Relaxed structures from a DFT study of interstitial H in amorphous Ga-Zn oxide (Ga:Zn = 1:1)

They can include metastable forms and reference structures, such as a clean host or a free molecule. Learned potentials proposed many of the starting structures, and made any amorphous part.

A periodic cell (Ga36HO90Zn36, charge -1), relaxed in HSE06:
163
Lattice="12.7133 0 0 0 12.7133 0 0 0 12.7133" pbc="T T T"
Zn 2.628 12.192 0.049
O 2.901 1.542 0.087
Zn 3.652 9.002 0.071
O 9.647 3.566 0.429
Ga 4.353 6.063 0.41
Ga 6.873 9.319 0.365
O 8.012 10.749 0.576
O 12.497 9.095 0.696
O 5.19 9.894 0.675
Zn 4.98 1.828 0.825
Ga 1.403 2.356 0.819
O 2.894 5.002 0.813
O 0.353 6.467 0.768
O 5.766 12.665 0.985
O 6.977 2.593 1.054
Zn 12.352 12.299 1.129
Ga 7.66 12.489 1.121
O 10.724 11.333 1.446
O 0.123 1.32 1.543
Ga 6.306 4.232 1.478
O 7.486 8.04 1.493
Zn 9.351 8.189 1.627
O 2.995 8.077 1.66
Zn 9.563 4.867 1.825
Zn 1.154 7.881 1.789
O 3.071 11.466 1.811
Ga 4.88 11.227 1.9
O 10.403 6.595 2.022
O 5.097 6.302 2.145
O 4.761 3.358 2.183
Ga 11.787 9.806 2.308
O 1.757 3.117 2.455
O 7.56 4.932 2.644
Ga 3.085 4.318 2.711
O 0.207 11.15 2.725
Zn 6.898 6.82 2.808
O 8.153 12.705 2.837
O 10.113 9.384 3.035
Ga 3.837 7.336 3.095
Zn 9.719 11.586 3.162
O 12.662 8.271 3.318
Ga 1.904 11.32 3.282
Zn 0.779 1.594 3.437
O 5.713 10.847 3.429
O 9.872 3.918 3.503
Ga 11.482 6.814 3.5
O 2.724 5.938 3.587
O 12.46 5.286 3.798
Ga 5.116 2.545 3.883
O 4.862 0.787 3.979
Zn 6.551 12.517 3.996
O 1.872 0.194 4.149
Ga 8.173 3.814 4.156
H 8.064 10.315 4.246
O 4.685 8.381 4.296
O 2.205 9.782 4.281
Ga 11.452 3.903 4.423
Zn 6.525 9.352 4.393
O 6.817 2.665 4.506
O 3.751 3.581 4.491
O 7.616 7.586 4.475
O 12.114 2.25 4.59
Zn 9.45 8.614 4.75
Zn 1.348 5.605 4.886
O 10.305 12.118 5.032
O 10.731 7.199 5.131
Zn 0.633 8.912 5.126
Zn 3.43 0.249 5.244
Ga 3.725 9.653 5.279
Zn 10.796 1.208 5.572
Zn 8.549 11.249 5.647
O 8.15 4.893 5.676
O 9.19 2.409 5.811
Ga 7.459 6.57 5.997
O 4.039 11.292 5.984
O 7.087 12.459 5.961
O 1.448 4.144 6.145
O 0.93 7.104 6.139
Zn 7.452 1.635 6.184
Ga 3.047 3.327 6.156
O 11.176 4.492 6.265
O 9.572 9.755 6.312
O 6.303 9.505 6.367
Zn 11.199 10.917 6.401
Zn 11.61 6.44 6.65
O 0.17 10.074 6.571
O 3.04 1.569 6.7
Ga 9.447 3.983 6.717
O 5.701 6.556 6.747
O 3.524 8.534 6.847
Zn 5.75 11.338 6.885
Zn 12.699 3.366 7.165
O 4.445 3.804 7.31
Ga 5.339 8.335 7.338
O 11.546 1.816 7.368
Ga 2.212 7.381 7.431
O 8.413 6.984 7.46
Zn 9.116 8.713 7.856
O 6.885 2.178 7.965
Ga 4.926 5.41 7.979
Zn 5.015 2.166 8.152
Zn 1.048 10.316 8.243
O 10.802 11.84 8.158
Zn 2.284 1.002 8.351
O 3.15 6.017 8.351
O 8.983 4.109 8.465
O 11.732 6.267 8.611
Ga 10.882 0.869 8.755
O 1.358 8.273 8.805
O 10.89 8.931 8.828
O 5.344 10.996 8.771
O 2.165 11.777 8.823
O 1.018 3.668 8.887
Zn 7.891 5.796 8.92
O 5.67 8.424 9.101
Ga 8.15 2.615 9.208
O 4.121 0.954 9.273
Ga 12.285 7.883 9.292
O 8.422 9.613 9.399
O 9.142 1.064 9.487
Ga 2.4 4.699 9.523
O 6.009 5.459 9.492
Ga 10.861 10.616 9.519
Ga 3.887 11.777 9.513
Ga 6.662 9.985 9.784
Ga 10.697 5.434 9.982
O 12.686 10.634 10.029
O 11.978 1.067 10.197
Ga 0.157 2.713 10.248
O 11.215 3.65 10.238
O 9.139 6.403 10.194
O 1.737 1.505 10.261
O 3.745 3.676 10.258
Zn 0.675 12.464 10.484
Zn 5.681 7.215 10.581
Zn 2.172 7.669 10.7
O 7.024 11.695 10.685
O 7.614 3.192 10.849
O 1.759 5.808 10.847
Zn 8.85 8.201 10.812
Ga 8.651 12.499 10.782
Ga 3.476 1.901 10.908
Zn 5.71 3.867 10.964
O 10.07 11.368 10.99
O 12.611 8.135 11.069
O 3.905 11.883 11.335
O 6.904 8.674 11.351
O 2.288 9.357 11.537
O 5.226 1.896 11.591
Zn 5.661 12.659 11.6
O 11.285 5.803 11.716
O 4.166 7.266 11.774
Ga 0.543 9.869 11.752
O 0.577 3.502 12.226
Zn 11.227 3.922 12.21
O 0.785 11.688 12.327
O 8.466 0.723 12.406
O 10.012 8.477 12.439
Ga 8.26 2.584 12.477
Ga 1.313 5.255 12.548
Ga 11.663 7.405 12.535
O 5.778 4.986 12.598
Zn 9.865 10.458 12.688

A periodic cell (Ga36O90Zn36), relaxed in r2SCAN:
162
Lattice="12.7133 0 0 0 12.7133 0 0 0 12.7133" pbc="T T T"
O 2.907 1.496 0.113
Zn 3.63 9.038 0.062
Zn 2.659 12.134 0.09
Ga 4.335 6.073 0.403
Ga 6.865 9.324 0.375
O 9.644 3.565 0.466
O 8.017 10.746 0.588
O 12.455 9.093 0.708
O 5.176 9.851 0.747
Ga 1.394 2.326 0.815
O 2.885 4.996 0.819
O 0.313 6.455 0.781
Zn 4.981 1.8 0.852
O 5.789 12.646 1.038
O 6.975 2.578 1.098
Zn 12.364 12.286 1.106
Ga 7.687 12.477 1.169
O 10.722 11.342 1.443
O 0.102 1.305 1.548
Ga 6.284 4.224 1.484
O 7.483 8.031 1.488
O 2.952 8.07 1.633
Zn 9.335 8.245 1.662
Zn 9.554 4.893 1.824
Zn 1.11 7.904 1.767
O 3.125 11.44 1.884
O 10.363 6.631 2.049
Ga 4.943 11.199 1.98
O 5.077 6.318 2.147
O 4.743 3.338 2.193
Ga 11.75 9.819 2.325
O 1.727 3.107 2.452
Ga 3.066 4.293 2.717
O 7.538 4.938 2.656
O 0.187 11.162 2.737
Zn 6.884 6.814 2.783
O 8.22 12.705 2.889
Ga 3.777 7.323 3.075
O 10.027 9.48 3.1
Zn 9.823 11.673 3.192
O 12.606 8.286 3.314
Ga 1.886 11.319 3.306
Zn 0.771 1.589 3.437
O 6.029 10.796 3.382
O 9.863 3.936 3.508
Ga 11.473 6.795 3.511
O 2.708 5.91 3.601
O 12.463 5.282 3.799
Ga 5.097 2.499 3.883
O 4.894 0.719 3.99
Zn 6.627 12.551 4.033
Ga 8.158 3.809 4.149
O 1.869 0.203 4.162
O 4.567 8.387 4.311
O 2.123 9.766 4.305
Ga 11.448 3.9 4.425
Zn 6.354 9.23 4.399
O 6.806 2.643 4.513
O 3.714 3.512 4.495
O 7.596 7.642 4.461
O 12.116 2.247 4.596
Zn 9.453 8.587 4.76
Zn 1.344 5.588 4.905
Zn 0.562 8.875 5.137
O 10.329 12.149 5.078
O 10.741 7.213 5.157
Zn 3.419 0.252 5.26
Ga 3.599 9.624 5.346
Zn 10.815 1.248 5.619
O 8.132 4.899 5.67
O 9.178 2.409 5.848
O 4.065 11.273 5.926
Ga 7.446 6.578 5.982
Zn 8.686 11.516 6.026
O 7.103 12.486 6.014
O 0.916 7.096 6.15
Zn 7.402 1.718 6.228
Ga 3.027 3.296 6.177
O 1.439 4.146 6.175
O 9.464 9.821 6.24
O 11.175 4.49 6.27
O 6.339 9.496 6.345
Zn 11.239 10.894 6.397
O 0.184 10.066 6.588
O 3.009 1.535 6.723
Ga 9.439 4.006 6.73
Zn 11.601 6.428 6.677
O 5.686 6.557 6.723
O 3.515 8.54 6.914
Zn 5.74 11.315 6.879
Zn 12.697 3.369 7.197
O 4.448 3.779 7.308
Ga 5.355 8.337 7.339
O 11.556 1.813 7.394
O 8.426 6.995 7.431
Ga 2.193 7.358 7.459
Zn 9.105 8.717 7.827
O 6.877 2.237 8.009
Ga 4.922 5.396 7.967
O 10.663 11.833 8.114
Zn 5.007 2.183 8.237
Zn 1.027 10.282 8.295
Zn 2.277 0.98 8.382
O 3.15 6.003 8.368
O 9.001 4.158 8.492
O 11.713 6.231 8.621
O 10.915 8.945 8.687
Ga 10.865 0.856 8.768
O 1.334 8.251 8.83
O 5.346 10.963 8.758
O 1.015 3.651 8.907
Zn 7.86 5.84 8.913
O 2.167 11.741 8.859
O 5.786 8.402 9.08
Ga 8.167 2.657 9.245
O 4.125 0.922 9.307
Ga 12.245 7.862 9.285
O 8.49 9.653 9.396
O 9.133 1.086 9.509
Ga 2.4 4.681 9.543
O 6.002 5.456 9.488
Ga 10.772 10.592 9.492
Ga 3.897 11.742 9.544
Ga 6.701 9.999 9.787
Ga 10.651 5.395 9.979
O 12.621 10.635 10.017
O 11.975 1.03 10.203
O 9.124 6.435 10.175
O 1.738 1.483 10.286
Ga 0.146 2.689 10.265
O 11.187 3.611 10.252
O 3.759 3.651 10.262
Zn 0.68 12.438 10.492
Zn 5.678 7.219 10.578
Zn 2.161 7.643 10.719
O 7.029 11.703 10.686
Zn 8.837 8.201 10.838
Ga 8.654 12.521 10.811
Ga 3.477 1.879 10.94
O 7.615 3.219 10.887
O 1.742 5.793 10.862
Zn 5.706 3.862 10.971
O 10.076 11.384 11
O 12.534 8.135 11.067
O 6.91 8.702 11.348
O 3.939 11.806 11.375
O 2.247 9.336 11.536
O 5.235 1.875 11.62
Zn 5.673 12.642 11.637
O 11.232 5.779 11.724
Ga 0.493 9.854 11.741
O 4.164 7.285 11.761
O 0.567 3.482 12.226
Zn 11.219 3.898 12.228
O 0.81 11.662 12.335
O 8.472 0.723 12.445
Ga 8.254 2.585 12.513
Ga 11.614 7.382 12.542
O 9.978 8.478 12.46
O 5.764 4.984 12.603
Ga 1.292 5.242 12.569
Zn 9.863 10.458 12.683

A periodic cell (Ga36HO90Zn36, charge +1), relaxed in r2SCAN:
163
Lattice="12.7133 0 0 0 12.7133 0 0 0 12.7133" pbc="T T T"
Zn 3.655 9.021 0.028
O 2.916 1.503 0.111
Zn 2.654 12.15 0.103
Ga 6.907 9.373 0.277
O 9.677 3.588 0.442
Ga 4.439 6.063 0.383
O 8.049 10.77 0.605
O 12.516 9.101 0.693
O 5.217 9.876 0.663
Zn 4.995 1.8 0.842
Ga 1.408 2.339 0.808
O 2.972 5.002 0.809
O 0.36 6.448 0.768
O 5.813 12.656 1.031
O 7.04 2.522 1.087
Zn 12.359 12.31 1.107
Ga 7.717 12.515 1.179
O 7.536 7.958 1.271
O 10.744 11.324 1.433
O 0.116 1.321 1.545
Ga 6.355 4.16 1.483
O 2.973 8.118 1.631
Zn 9.343 8.275 1.725
Zn 9.579 4.887 1.826
Zn 1.141 7.913 1.769
Ga 4.985 11.196 1.949
O 3.161 11.433 1.875
O 5.117 6.349 2.134
O 10.346 6.638 2.098
O 4.802 3.3 2.198
Ga 11.78 9.839 2.298
O 1.752 3.128 2.435
O 7.58 4.924 2.643
Ga 3.129 4.269 2.712
Zn 6.941 6.814 2.671
O 0.212 11.181 2.727
O 8.255 12.707 2.9
Ga 3.793 7.316 3.046
O 10.054 9.503 3.114
Zn 9.815 11.644 3.248
O 12.62 8.304 3.291
O 6.076 10.777 3.34
Ga 1.914 11.327 3.291
Zn 0.807 1.606 3.428
O 9.901 3.923 3.501
Ga 11.493 6.816 3.518
O 2.754 5.889 3.582
O 12.488 5.312 3.795
Ga 5.154 2.449 3.895
O 1.907 0.215 4.142
O 5.015 0.67 4.095
Zn 6.757 12.446 4.148
Ga 8.2 3.805 4.152
O 4.52 8.387 4.312
Zn 6.306 9.179 4.304
O 2.084 9.803 4.349
Ga 11.488 3.917 4.407
O 7.573 7.614 4.394
O 6.847 2.658 4.532
O 3.748 3.463 4.472
O 12.171 2.276 4.604
Zn 9.454 8.56 4.713
Zn 1.384 5.595 4.878
Zn 0.541 8.861 5.134
O 10.412 12.166 5.067
O 10.802 7.294 5.176
Zn 3.449 0.254 5.257
Ga 3.581 9.63 5.352
Zn 10.802 1.29 5.552
O 8.179 4.928 5.654
O 9.198 2.433 5.837
Ga 7.423 6.574 5.942
O 4.069 11.27 5.924
Ga 3.045 3.29 6.149
O 0.92 7.1 6.129
O 8.874 9.715 6.133
Zn 11.564 11.24 6.15
O 7.263 12.421 6.147
Zn 7.441 1.667 6.206
O 1.472 4.17 6.161
H 7.874 9.6 6.174
O 11.204 4.507 6.256
O 6.295 9.482 6.266
O 0.119 10.038 6.63
O 2.988 1.537 6.705
Ga 9.47 4.024 6.717
Zn 11.644 6.42 6.663
O 5.666 6.558 6.696
Zn 5.755 11.351 6.84
O 3.501 8.556 6.938
Zn 8.757 11.529 7.071
Zn 0.022 3.364 7.153
O 4.438 3.777 7.306
Ga 5.342 8.336 7.312
O 11.581 1.817 7.353
O 8.367 6.998 7.429
Ga 2.179 7.358 7.453
Ga 4.906 5.397 7.947
O 6.893 2.276 7.972
Zn 8.987 8.676 7.968
O 10.605 11.87 7.992
Zn 5.032 2.185 8.223
Zn 1.065 10.282 8.299
Zn 2.266 1.042 8.376
O 3.143 6.023 8.364
O 9.045 4.159 8.487
O 11.653 6.264 8.619
Ga 10.859 0.914 8.732
O 8.271 10.347 8.666
O 5.267 10.989 8.706
O 1.252 8.265 8.781
O 10.719 8.942 8.82
O 1.013 3.672 8.895
Zn 7.822 5.789 8.862
O 2.127 11.788 8.857
O 5.907 8.451 9.018
Ga 8.169 2.663 9.221
O 4.108 0.96 9.296
Ga 12.157 7.9 9.277
O 9.117 1.064 9.449
Ga 10.799 10.662 9.431
Ga 2.408 4.688 9.536
O 5.982 5.474 9.469
Ga 3.867 11.786 9.53
Ga 6.717 10.132 9.643
Ga 10.639 5.359 9.963
O 12.604 10.646 9.973
O 11.98 1.014 10.153
O 9.064 6.344 10.168
O 1.734 1.516 10.291
Ga 0.155 2.692 10.252
O 11.201 3.601 10.272
O 3.764 3.675 10.275
Zn 5.702 7.292 10.504
Zn 0.715 12.451 10.464
Zn 2.042 7.665 10.685
O 6.984 11.719 10.706
Ga 8.618 12.521 10.781
Ga 3.482 1.902 10.941
O 7.637 3.209 10.869
O 1.776 5.809 10.866
O 9.983 11.31 10.925
Zn 5.723 3.859 10.967
O 12.556 8.154 11.044
O 7.128 8.791 11.215
Zn 8.801 7.756 11.315
O 3.901 11.842 11.359
O 2.264 9.339 11.494
O 5.243 1.889 11.615
O 11.185 5.824 11.71
Ga 0.513 9.879 11.737
Zn 5.638 12.643 11.662
O 4.299 7.312 11.78
O 0.594 3.512 12.228
Zn 11.274 3.945 12.249
O 0.805 11.68 12.31
O 8.523 0.715 12.421
Ga 8.307 2.579 12.488
Ga 11.691 7.386 12.547
O 5.847 4.949 12.613
Ga 1.381 5.241 12.582
O 10.059 8.472 12.551
Zn 9.875 10.477 12.663

A periodic cell (Ga36HO90Zn36, charge +1), relaxed in HSE06:
163
Lattice="12.7133 0 0 0 12.7133 0 0 0 12.7133" pbc="T T T"
Zn 3.661 8.986 0.046
O 2.904 1.508 0.102
Zn 2.659 12.156 0.105
Ga 6.91 9.366 0.272
O 9.675 3.587 0.429
Ga 4.45 6.048 0.395
O 5.223 9.876 0.649
O 8.047 10.765 0.591
O 12.516 9.106 0.685
Zn 4.996 1.791 0.841
Ga 1.407 2.343 0.81
O 2.975 5.006 0.819
O 0.371 6.46 0.758
O 5.816 12.648 1.025
O 7.046 2.515 1.077
Zn 12.367 12.311 1.105
Ga 7.717 12.506 1.166
O 7.54 7.96 1.272
O 10.751 11.322 1.429
O 0.117 1.327 1.54
Ga 6.362 4.142 1.483
O 2.969 8.129 1.665
Zn 9.352 8.258 1.718
Zn 9.579 4.865 1.836
Zn 1.137 7.919 1.771
Ga 4.988 11.186 1.936
O 3.169 11.437 1.879
O 5.116 6.352 2.14
O 10.332 6.621 2.125
O 4.812 3.293 2.201
Ga 11.781 9.84 2.291
O 1.769 3.12 2.434
O 7.576 4.915 2.64
Ga 3.137 4.262 2.714
Zn 6.945 6.808 2.668
O 0.227 11.17 2.704
O 8.25 12.692 2.883
Ga 3.793 7.304 3.055
O 10.062 9.495 3.102
Zn 9.828 11.661 3.238
O 12.614 8.306 3.289
O 6.065 10.765 3.331
Ga 1.917 11.325 3.288
Zn 0.803 1.607 3.425
O 9.891 3.909 3.514
Ga 11.487 6.827 3.527
O 2.764 5.875 3.588
O 12.472 5.321 3.813
Ga 5.165 2.452 3.897
O 1.903 0.209 4.141
O 5.023 0.681 4.096
Zn 6.753 12.431 4.135
Ga 8.19 3.821 4.157
O 4.506 8.38 4.321
Zn 6.287 9.177 4.318
Ga 11.477 3.925 4.413
O 7.564 7.611 4.399
O 2.081 9.812 4.356
O 6.851 2.668 4.536
O 3.764 3.464 4.472
O 12.171 2.292 4.598
Zn 9.45 8.565 4.704
Zn 1.383 5.587 4.876
O 10.452 12.175 5.04
Zn 0.543 8.861 5.137
Zn 3.452 0.257 5.245
O 10.805 7.309 5.182
Ga 3.574 9.627 5.353
Zn 10.804 1.3 5.54
O 8.177 4.938 5.655
O 9.199 2.428 5.852
Ga 7.413 6.58 5.949
O 4.067 11.266 5.909
Ga 3.061 3.299 6.145
O 0.93 7.095 6.132
O 8.869 9.713 6.131
O 7.261 12.413 6.138
Zn 7.444 1.657 6.202
O 1.48 4.152 6.15
H 7.876 9.595 6.175
Zn 11.563 11.256 6.168
O 11.192 4.506 6.262
O 6.292 9.476 6.275
O 0.118 10.043 6.629
O 3.04 1.548 6.713
Ga 9.457 4.02 6.715
Zn 11.649 6.416 6.658
O 5.661 6.567 6.711
Zn 5.744 11.346 6.835
O 3.496 8.558 6.937
Zn 0.022 3.362 7.147
Zn 8.727 11.514 7.094
O 4.436 3.8 7.309
Ga 5.333 8.341 7.321
O 11.599 1.799 7.35
O 8.34 7.007 7.44
Ga 2.181 7.361 7.455
O 6.872 2.228 7.973
Ga 4.903 5.41 7.96
Zn 8.997 8.677 7.965
O 10.595 11.872 7.995
Zn 5.005 2.176 8.187
Zn 1.07 10.291 8.291
Zn 2.274 1.035 8.37
O 3.137 6.027 8.369
O 9.007 4.13 8.472
O 11.655 6.286 8.624
Ga 10.853 0.917 8.725
O 8.25 10.335 8.666
O 5.267 11.019 8.707
O 1.254 8.27 8.776
O 10.726 8.959 8.816
O 1.014 3.683 8.894
Zn 7.839 5.774 8.872
O 2.13 11.795 8.852
O 5.852 8.48 9.035
Ga 8.143 2.641 9.21
O 4.1 0.969 9.305
Ga 12.16 7.922 9.268
O 9.115 1.059 9.445
Ga 10.812 10.672 9.432
Ga 2.407 4.693 9.542
O 5.984 5.489 9.471
Ga 3.864 11.799 9.531
Ga 6.701 10.137 9.64
Ga 10.671 5.384 9.982
O 12.611 10.652 9.972
O 11.976 1.028 10.14
Ga 0.155 2.698 10.238
O 9.084 6.337 10.171
O 1.726 1.527 10.284
O 11.218 3.624 10.269
O 3.757 3.677 10.277
Zn 5.7 7.297 10.51
Zn 0.708 12.464 10.467
Zn 2.026 7.671 10.674
O 6.985 11.715 10.705
Ga 8.616 12.515 10.776
Ga 3.474 1.908 10.939
O 7.629 3.184 10.862
O 1.787 5.81 10.875
O 9.98 11.308 10.916
Zn 5.719 3.851 10.978
O 12.559 8.168 11.034
O 7.13 8.775 11.215
Zn 8.799 7.74 11.331
O 3.897 11.847 11.354
O 2.266 9.327 11.513
O 5.229 1.888 11.618
O 11.197 5.834 11.723
Ga 0.529 9.886 11.739
Zn 5.633 12.644 11.655
O 4.31 7.297 11.803
O 0.6 3.522 12.24
Zn 11.28 3.948 12.247
O 0.81 11.684 12.302
O 8.522 0.709 12.412
Ga 8.311 2.572 12.48
Ga 11.71 7.401 12.537
O 5.851 4.937 12.626
Ga 1.39 5.245 12.587
O 10.07 8.466 12.552
Zn 9.875 10.479 12.661

A periodic cell (Ga36HO90Zn36, charge +1), relaxed in r2SCAN:
163
Lattice="12.7133 0 0 0 12.7133 0 0 0 12.7133" pbc="T T T"
Zn 3.662 9.017 0.037
Zn 9.858 10.45 0.012
O 2.911 1.52 0.109
Zn 2.659 12.177 0.131
Ga 6.915 9.353 0.243
O 9.669 3.577 0.417
Ga 4.431 6.079 0.37
O 5.23 9.877 0.622
O 8.021 10.773 0.577
O 12.516 9.098 0.71
Zn 4.99 1.811 0.845
Ga 1.404 2.349 0.809
O 2.969 5.013 0.796
O 0.37 6.446 0.79
O 5.79 12.656 1.007
O 7.026 2.555 1.085
Zn 12.358 12.321 1.111
Ga 7.69 12.51 1.158
O 7.527 7.949 1.257
O 10.728 11.354 1.444
O 0.08 1.355 1.524
Ga 6.34 4.196 1.47
O 2.972 8.11 1.625
Zn 9.345 8.21 1.696
Zn 9.582 4.842 1.829
Zn 1.138 7.915 1.808
Ga 4.974 11.181 1.915
O 3.152 11.402 1.871
O 10.369 6.585 2.043
O 5.118 6.354 2.127
O 4.795 3.334 2.185
Ga 11.752 9.831 2.311
O 1.751 3.135 2.433
O 7.568 4.944 2.646
Ga 3.118 4.288 2.698
Zn 6.934 6.842 2.685
O 0.213 11.161 2.676
O 8.219 0.019 2.868
Ga 3.796 7.319 3.043
O 10.037 9.449 3.06
Zn 9.848 11.765 3.214
O 12.593 8.279 3.307
O 6.049 10.776 3.315
Ga 1.892 11.313 3.283
Zn 0.753 1.62 3.412
O 9.878 3.888 3.521
Ga 11.484 6.773 3.492
O 2.735 5.907 3.57
O 12.48 5.269 3.787
Ga 5.161 2.489 3.881
O 4.937 0.712 3.979
Zn 6.672 12.498 4.047
O 1.86 0.222 4.085
Ga 8.161 3.827 4.137
O 4.533 8.401 4.299
Zn 6.321 9.212 4.32
O 2.034 9.757 4.307
Ga 11.465 3.899 4.435
O 7.584 7.651 4.412
O 6.863 2.623 4.528
O 3.769 3.515 4.469
O 12.204 2.29 4.673
Zn 9.475 8.558 4.706
Zn 1.368 5.59 4.869
O 10.525 12.195 4.947
O 10.736 7.168 5.136
Zn 3.398 0.331 5.172
Zn 0.493 8.864 5.152
Ga 3.529 9.611 5.308
Zn 10.883 1.22 5.623
O 8.166 4.914 5.664
O 9.245 2.351 5.925
O 3.88 11.295 5.854
Ga 7.466 6.592 5.952
O 7.025 12.395 6.029
Ga 3.075 3.337 6.147
O 0.916 7.092 6.125
Zn 11.154 10.878 6.115
Zn 7.502 1.573 6.203
O 1.49 4.188 6.181
O 9.498 9.747 6.194
O 11.199 4.474 6.286
O 6.276 9.61 6.267
Zn 11.639 6.407 6.643
Zn 7.968 10.81 6.595
O 3.061 1.572 6.693
Ga 9.456 3.986 6.716
O 5.696 6.615 6.688
O 12.696 9.965 6.662
Zn 5.463 11.486 6.84
O 3.504 8.568 6.906
Zn 0.04 3.358 7.159
O 4.473 3.822 7.298
Ga 5.353 8.393 7.285
O 11.67 1.758 7.429
O 8.391 7.039 7.441
Ga 2.179 7.371 7.441
Ga 4.926 5.448 7.935
Zn 9.148 8.705 7.883
O 6.888 2.191 7.954
Zn 5.018 2.18 8.164
Zn 1.034 10.316 8.225
H 9.631 11.742 8.158
O 10.603 11.87 8.218
Zn 2.268 1.058 8.342
O 3.158 6.048 8.357
O 9.01 4.145 8.477
O 8.212 10.352 8.534
O 11.667 6.273 8.603
O 5.208 11.019 8.691
O 1.273 8.284 8.777
O 2.099 11.809 8.821
Ga 10.886 1.042 8.871
O 1.031 3.686 8.91
Zn 7.847 5.806 8.857
O 5.852 8.497 9.01
O 10.688 8.895 9.057
Ga 8.126 2.657 9.205
O 4.107 0.97 9.279
Ga 12.208 7.874 9.311
O 9.125 1.089 9.496
Ga 2.43 4.71 9.528
O 5.998 5.513 9.457
Ga 3.819 11.805 9.543
Ga 6.702 10.147 9.587
Ga 10.899 10.601 9.629
Ga 10.664 5.349 9.943
O 12.683 10.652 10.021
O 11.206 3.581 10.231
O 9.08 6.29 10.192
O 11.995 1.035 10.291
O 1.755 1.519 10.273
Ga 0.202 2.717 10.295
O 3.776 3.687 10.271
Zn 5.729 7.309 10.495
Zn 0.756 12.47 10.498
Zn 2.108 7.686 10.676
O 6.974 11.716 10.663
Ga 8.601 12.521 10.797
Ga 3.497 1.908 10.929
O 7.61 3.217 10.854
O 1.798 5.829 10.858
Zn 5.711 3.88 10.956
O 9.947 11.297 10.989
O 12.624 8.146 11.074
Zn 8.854 7.789 11.232
O 7.156 8.785 11.175
O 3.878 11.881 11.361
O 2.309 9.368 11.484
O 5.245 1.891 11.616
Zn 5.635 12.647 11.641
O 11.268 5.811 11.671
O 4.3 7.321 11.758
Ga 0.566 9.872 11.788
O 0.601 3.518 12.207
Zn 11.26 3.937 12.221
O 0.821 11.685 12.336
O 8.481 0.727 12.413
Ga 8.276 2.591 12.473
O 10.078 8.459 12.527
O 5.844 4.975 12.595
Ga 1.377 5.261 12.567
Ga 11.714 7.377 12.55
